Relaxed surfaces of AlN5Nb4 (P63/mmc)

Miller indices refer to the conventional cell with roughly a = 2.9 Å, c = 27.5 Å. A slab's termination, or an adsorbate's site, needn't be the most stable one. Unless it was free, the lattice is the bulk crystal's, which may come from another functional.

A (10-10) slab (10 Al, 50 N and 40 Nb atoms), relaxed in r2SCAN:
100
Lattice="2.9423 0 0 0 27.4832 0 0 0 28.3698" pbc="T T F"
Nb 1.471 16.311 7.536
Nb 1.471 19.162 7.459
Nb 1.471 22.063 7.459
Nb 1.471 24.914 7.536
N 0 14.915 8.313
N 0 17.746 8.319
N 0 20.612 8.287
N 0 23.479 8.319
N 0 26.31 8.313
Al 1.471 13.83 9.234
Al 1.471 27.394 9.234
N 0 1.057 9.92
N 0 12.685 9.92
N 0 3.961 10.046
N 0 6.871 10.033
N 0 9.78 10.046
Nb 0 16.341 10.018
Nb 0 19.185 10.004
Nb 0 22.039 10.004
Nb 0 24.883 10.018
Nb 1.471 5.436 10.638
Nb 1.471 8.305 10.638
Nb 1.471 2.583 10.664
Nb 1.471 11.158 10.664
N 1.471 14.931 10.862
N 1.471 17.763 10.863
N 1.471 20.612 10.858
N 1.471 23.462 10.863
N 1.471 26.293 10.862
Al 0 0.016 11.651
Al 0 13.726 11.651
N 1.471 1.134 12.435
N 1.471 3.986 12.396
N 1.471 6.871 12.384
N 1.471 9.756 12.396
N 1.471 12.607 12.435
Nb 1.471 16.314 12.563
Nb 1.471 19.178 12.576
Nb 1.471 22.046 12.576
Nb 1.471 24.91 12.563
Nb 0 5.432 13.231
Nb 0 8.31 13.231
Nb 0 2.566 13.257
Nb 0 11.176 13.257
N 0 14.872 13.378
N 0 17.742 13.414
N 0 20.612 13.423
N 0 23.483 13.414
N 0 26.353 13.378
Al 1.471 0 14.185
Al 1.471 13.742 14.185
N 0 6.871 14.947
N 0 1.131 14.992
N 0 4 14.956
N 0 9.741 14.956
N 0 12.611 14.992
Nb 0 16.307 15.113
Nb 0 19.173 15.138
Nb 0 22.052 15.138
Nb 0 24.917 15.113
Nb 1.471 2.573 15.806
Nb 1.471 5.437 15.794
Nb 1.471 8.305 15.794
Nb 1.471 11.169 15.806
N 1.471 14.876 15.935
N 1.471 26.349 15.935
N 1.471 17.727 15.974
N 1.471 20.612 15.986
N 1.471 23.497 15.974
Al 0 13.757 16.719
Al 0 27.467 16.719
N 1.471 1.19 17.508
N 1.471 4.021 17.507
N 1.471 6.871 17.512
N 1.471 9.72 17.507
N 1.471 12.552 17.508
Nb 1.471 16.325 17.706
Nb 1.471 19.178 17.732
Nb 1.471 22.047 17.732
Nb 1.471 24.9 17.706
N 0 17.703 18.324
N 0 20.612 18.337
N 0 23.522 18.324
Nb 0 2.6 18.352
Nb 0 5.444 18.366
Nb 0 8.298 18.366
Nb 0 11.142 18.352
N 0 14.798 18.45
N 0 26.426 18.45
Al 1.471 0.089 19.136
Al 1.471 13.653 19.136
N 0 1.173 20.056
N 0 4.004 20.051
N 0 6.871 20.083
N 0 9.737 20.051
N 0 12.568 20.056
Nb 1.471 2.569 20.834
Nb 1.471 11.172 20.834
Nb 1.471 5.42 20.911
Nb 1.471 8.321 20.911

A (10-11) slab (10 Al, 50 N and 40 Nb atoms), relaxed in r2SCAN with the first 37 atoms held:
100
Lattice="2.9423 0 0 1.4711 27.601 0 0 0 27.8398" pbc="T T F"
N 1.471 6.293 11.594
N 1.471 25.854 11.702
N 1.471 9.162 11.86
Nb 2.942 1.918 12.042
N 1.471 12.014 12.125
Nb 2.942 4.778 12.307
Nb 1.471 15.679 12.464
Nb 2.942 7.65 12.573
Nb 1.471 18.54 12.73
Al 2.942 26.895 12.651
Nb 2.942 10.51 12.838
Nb 1.471 21.411 12.996
N 2.942 14.176 13.178
Nb 1.471 24.272 13.261
N 2.942 17.027 13.442
N 2.942 0.336 13.601
N 2.942 19.897 13.708
N 2.942 3.188 13.865
Al 1.471 12.977 13.92
N 2.942 22.767 13.975
N 2.942 6.057 14.131
N 2.942 25.618 14.239
N 2.942 8.927 14.397
Nb 1.471 1.683 14.579
N 2.942 11.779 14.662
Nb 1.471 4.543 14.844
Nb 2.942 15.444 15.002
Nb 1.471 7.415 15.11
Al 1.471 26.66 15.188
Nb 2.942 18.304 15.267
Nb 1.471 10.275 15.375
Nb 2.942 21.176 15.533
N 1.471 13.941 15.715
Nb 2.942 24.036 15.798
N 1.471 16.792 15.98
N 1.471 0.101 16.138
N 1.471 19.662 16.246
Nb 1.471 16.103 7.479
Nb 1.471 18.979 7.643
Al 2.942 27.311 7.798
Nb 1.471 21.882 7.911
N 2.942 14.641 8.143
Nb 1.471 24.744 8.169
N 2.942 17.482 8.371
N 2.942 0.744 8.546
N 2.942 20.358 8.593
N 2.942 23.228 8.862
N 2.942 3.626 8.988
Al 1.471 13.484 8.987
N 2.942 6.51 9.253
N 2.942 26.024 9.259
Nb 1.471 2.205 9.467
N 2.942 9.393 9.519
N 2.942 12.285 9.602
Nb 1.471 5.036 9.723
Nb 2.942 15.933 9.947
Nb 1.471 7.881 9.987
Nb 1.471 10.713 10.243
Nb 2.942 18.781 10.173
Al 1.471 27.137 10.165
Nb 2.942 21.639 10.432
N 1.471 14.452 10.679
Nb 2.942 24.486 10.716
N 1.471 17.281 10.903
N 1.471 0.586 11.059
N 1.471 20.134 11.153
N 1.471 3.419 11.328
Al 2.942 13.185 11.4
N 1.471 22.988 11.421
N 1.471 2.967 16.404
Al 2.942 12.773 16.442
N 1.471 22.536 16.518
N 1.471 5.82 16.682
N 1.471 25.357 16.755
N 1.471 8.672 16.934
Nb 2.942 1.456 17.099
N 1.471 11.499 17.161
Nb 2.942 4.312 17.397
Nb 1.471 15.245 17.599
Nb 2.942 7.171 17.663
Nb 2.942 10.019 17.892
Nb 1.471 18.08 17.862
Al 2.942 26.382 17.855
Nb 1.471 20.924 18.14
N 2.942 13.664 18.238
N 2.942 16.554 18.324
Nb 1.471 23.787 18.466
N 2.942 19.416 18.593
N 1.471 27.566 18.658
N 2.942 2.725 18.935
Al 1.471 12.471 18.852
N 2.942 22.229 18.91
N 2.942 24.948 19.094
N 2.942 5.592 19.236
N 2.942 8.468 19.468
Nb 1.471 1.221 19.565
N 2.942 11.307 19.696
Nb 1.471 4.069 19.92
Nb 1.471 6.972 20.193
Nb 1.471 9.847 20.36

A (20-21) slab (18 Al, 90 N and 72 Nb atoms), relaxed in r2SCAN with the first 77 atoms held:
180
Lattice="2.9423 0 0 1.4711 55.0253 0 0 0 28.1185" pbc="T T F"
Nb 2.942 52.197 11.608
Nb 1.471 35.561 11.687
N 1.471 0.848 11.778
Nb 1.471 38.43 11.82
N 1.471 3.709 11.911
N 1.471 6.588 12.044
N 1.471 42.108 11.99
N 1.471 44.968 12.123
N 1.471 9.467 12.178
Al 2.942 27.218 12.15
N 1.471 12.328 12.31
N 1.471 47.847 12.256
N 1.471 50.726 12.39
Nb 1.471 16.005 12.481
N 1.471 53.587 12.522
Nb 1.471 18.875 12.614
Nb 2.942 2.239 12.693
Nb 1.471 21.755 12.747
Nb 2.942 5.108 12.826
Al 2.942 40.945 12.787
Nb 1.471 24.625 12.88
Nb 2.942 7.989 12.959
Nb 2.942 10.859 13.092
N 1.471 28.302 13.051
N 1.471 31.163 13.183
N 2.942 14.536 13.263
N 1.471 34.042 13.317
N 2.942 17.397 13.395
Al 2.942 54.671 13.423
N 2.942 20.276 13.529
N 1.471 36.921 13.45
N 1.471 39.781 13.583
N 2.942 23.155 13.662
N 2.942 26.015 13.795
Nb 1.471 43.459 13.753
Nb 1.471 46.328 13.886
Nb 2.942 29.692 13.965
Nb 1.471 49.209 14.02
Al 1.471 13.373 14.059
Nb 2.942 32.562 14.099
Nb 2.942 35.443 14.232
Nb 1.471 52.079 14.153
N 2.942 0.73 14.323
Nb 2.942 38.312 14.365
N 2.942 3.591 14.456
N 2.942 41.99 14.536
N 2.942 6.47 14.59
N 2.942 9.349 14.723
Al 1.471 27.1 14.696
N 2.942 44.85 14.668
N 2.942 47.729 14.802
N 2.942 12.21 14.856
N 2.942 50.608 14.935
Nb 2.942 15.887 15.026
N 2.942 53.469 15.068
Nb 1.471 2.121 15.238
Nb 2.942 18.757 15.159
Nb 2.942 21.637 15.293
Al 1.471 40.827 15.332
Nb 1.471 4.99 15.371
Nb 2.942 24.507 15.426
Nb 1.471 7.871 15.505
Nb 1.471 10.741 15.638
N 2.942 28.184 15.596
N 2.942 31.045 15.729
N 1.471 14.418 15.808
N 1.471 17.279 15.941
N 2.942 33.924 15.862
N 2.942 36.803 15.996
Al 1.471 54.553 15.968
N 1.471 20.158 16.074
N 2.942 39.663 16.128
N 1.471 23.037 16.208
N 1.471 25.897 16.34
Nb 2.942 43.341 16.299
Nb 2.942 46.21 16.432
Nb 1.471 29.574 16.511
Nb 1.471 16.201 7.48
Nb 1.471 19.084 7.514
Nb 1.471 22.008 7.651
Nb 1.471 24.886 7.881
N 2.942 14.77 8.211
N 2.942 17.622 8.306
N 2.942 20.509 8.397
N 2.942 23.394 8.569
Al 2.942 54.867 8.554
N 2.942 26.242 8.738
Nb 1.471 43.655 8.746
Nb 1.471 46.535 8.792
Nb 1.471 49.449 8.928
Nb 1.471 52.316 9.044
Al 1.471 13.653 9.108
N 2.942 0.909 9.255
N 2.942 42.217 9.464
N 2.942 3.803 9.565
N 2.942 45.07 9.584
N 2.942 6.697 9.696
Al 1.471 27.281 9.732
N 2.942 47.956 9.684
N 2.942 9.59 9.828
N 2.942 12.483 9.778
N 2.942 50.84 9.817
Nb 2.942 16.144 9.953
Nb 2.942 18.998 10.049
Nb 1.471 2.406 10.109
N 2.942 53.651 10.07
Nb 1.471 5.247 10.233
Nb 2.942 21.863 10.181
Nb 2.942 24.713 10.345
Nb 1.471 8.101 10.365
Al 1.471 41.087 10.357
Nb 1.471 10.942 10.491
N 2.942 28.374 10.508
N 1.471 14.698 10.753
N 1.471 17.534 10.847
N 2.942 31.259 10.831
Al 1.471 54.799 10.927
N 1.471 20.393 10.965
N 2.942 34.16 10.988
N 1.471 23.249 11.11
N 2.942 37.06 11.149
N 2.942 39.933 11.051
Nb 2.942 43.584 11.219
N 1.471 26.079 11.274
Nb 2.942 46.447 11.331
Nb 1.471 29.854 11.367
Al 2.942 13.465 11.532
Nb 1.471 32.702 11.507
Nb 2.942 49.325 11.461
Al 2.942 13.285 16.588
Nb 2.942 49.069 16.613
Nb 1.471 32.447 16.654
N 1.471 0.664 16.843
Nb 1.471 35.325 16.787
Nb 2.942 51.918 16.752
Nb 1.471 38.188 16.899
N 1.471 3.495 17.006
N 1.471 44.711 16.969
N 1.471 41.839 17.067
N 1.471 47.612 17.131
N 1.471 6.352 17.15
N 1.471 9.21 17.269
N 1.471 50.513 17.287
N 1.471 12.045 17.365
Al 2.942 26.946 17.378
Nb 1.471 15.808 17.629
N 1.471 53.396 17.61
Nb 2.942 2.032 17.772
Nb 1.471 18.652 17.761
Al 2.942 40.685 17.76
Nb 2.942 4.882 17.935
Nb 1.471 21.507 17.908
Nb 2.942 7.746 18.068
Nb 1.471 24.386 18.104
N 1.471 28.166 18.143
Nb 2.942 10.601 18.165
N 2.942 14.258 18.342
N 2.942 17.149 18.294
N 1.471 30.937 18.279
N 2.942 20.021 18.43
N 1.471 33.818 18.431
Al 2.942 54.492 18.388
N 1.471 36.703 18.537
N 2.942 22.845 18.614
N 2.942 25.568 18.686
N 1.471 39.556 18.654
Al 1.471 13.094 19.01
Nb 2.942 29.465 18.984
Nb 2.942 32.33 19.19
Nb 2.942 35.24 19.326
N 2.942 0.504 19.379
Nb 2.942 38.119 19.372
N 2.942 3.351 19.544
N 2.942 6.235 19.717
N 2.942 9.122 19.811
N 2.942 11.97 19.907
Nb 1.471 1.862 20.239
Nb 1.471 4.736 20.469
Nb 1.471 7.659 20.603
Nb 1.471 10.541 20.638

A (10-12) slab (10 Al, 50 N and 40 Nb atoms), relaxed in r2SCAN:
100
Lattice="2.9423 0 0 0 27.9517 0 0 0 27.7318" pbc="T T F"
N 1.471 1.062 7.636
Nb 0 16.307 7.776
N 1.471 3.785 8.031
Nb 0 19.143 8.195
Nb 0 2.204 8.344
N 1.471 14.798 8.295
N 1.471 6.581 8.581
Nb 0 22.017 8.714
N 1.471 17.591 8.792
Al 1.471 27.565 8.822
Nb 0 5.036 8.898
Al 0 13.556 9.014
N 1.471 9.424 9.105
Nb 0 24.862 9.218
N 1.471 20.431 9.257
Nb 0 7.858 9.423
N 1.471 12.309 9.489
N 1.471 23.27 9.769
N 0 0.452 9.919
Nb 0 10.665 9.954
Nb 1.471 15.901 10.221
N 0 3.288 10.384
N 1.471 26.02 10.394
Nb 1.471 18.714 10.701
N 0 14.361 10.804
N 0 6.139 10.901
Nb 1.471 1.737 10.991
Nb 1.471 21.538 11.201
N 0 17.154 11.298
N 0 8.974 11.415
Al 1.471 13.022 11.374
Al 0 27.012 11.367
Nb 1.471 4.56 11.471
Nb 1.471 24.346 11.724
N 0 19.971 11.79
Nb 1.471 7.395 11.982
N 0 11.78 11.953
N 0 22.783 12.303
N 1.471 0.03 12.404
Nb 1.471 10.218 12.509
Nb 0 15.416 12.719
N 0 25.599 12.836
N 1.471 2.835 12.906
Nb 0 18.24 13.23
N 1.471 13.845 13.266
N 1.471 5.663 13.418
Nb 0 1.277 13.492
Nb 0 21.068 13.735
N 1.471 16.671 13.804
N 1.471 8.493 13.928
Al 0 12.582 13.866
Al 1.471 26.558 13.866
Nb 0 4.096 13.997
Nb 0 23.887 14.24
N 1.471 19.501 14.314
Nb 0 6.924 14.502
N 1.471 11.319 14.466
N 1.471 22.329 14.826
N 0 27.517 14.896
Nb 0 9.748 15.013
Nb 1.471 14.947 15.223
N 1.471 25.135 15.327
N 0 2.382 15.429
Nb 1.471 17.769 15.75
N 0 13.385 15.779
N 0 5.193 15.942
Nb 1.471 0.818 16.008
N 0 16.19 16.316
Nb 1.471 20.605 16.261
N 0 8.01 16.434
Al 1.471 12.142 16.357
Al 0 26.104 16.365
Nb 1.471 3.626 16.531
Nb 1.471 23.427 16.741
N 0 19.026 16.83
N 0 10.804 16.928
Nb 1.471 6.45 17.031
N 0 21.876 17.348
N 1.471 27.096 17.338
Nb 1.471 9.263 17.51
Nb 0 14.499 17.778
N 0 24.712 17.813
N 1.471 1.894 17.962
N 1.471 12.855 18.243
Nb 0 17.307 18.309
Nb 0 0.302 18.514
N 1.471 4.733 18.475
N 1.471 15.74 18.626
Al 0 11.608 18.718
Nb 0 20.128 18.833
N 1.471 7.573 18.94
Al 1.471 25.551 18.909
Nb 0 3.147 19.018
N 1.471 18.583 19.151
N 1.471 10.366 19.437
Nb 0 22.96 19.388
Nb 0 6.022 19.537
N 1.471 21.379 19.701
Nb 0 8.857 19.956
N 1.471 24.102 20.095
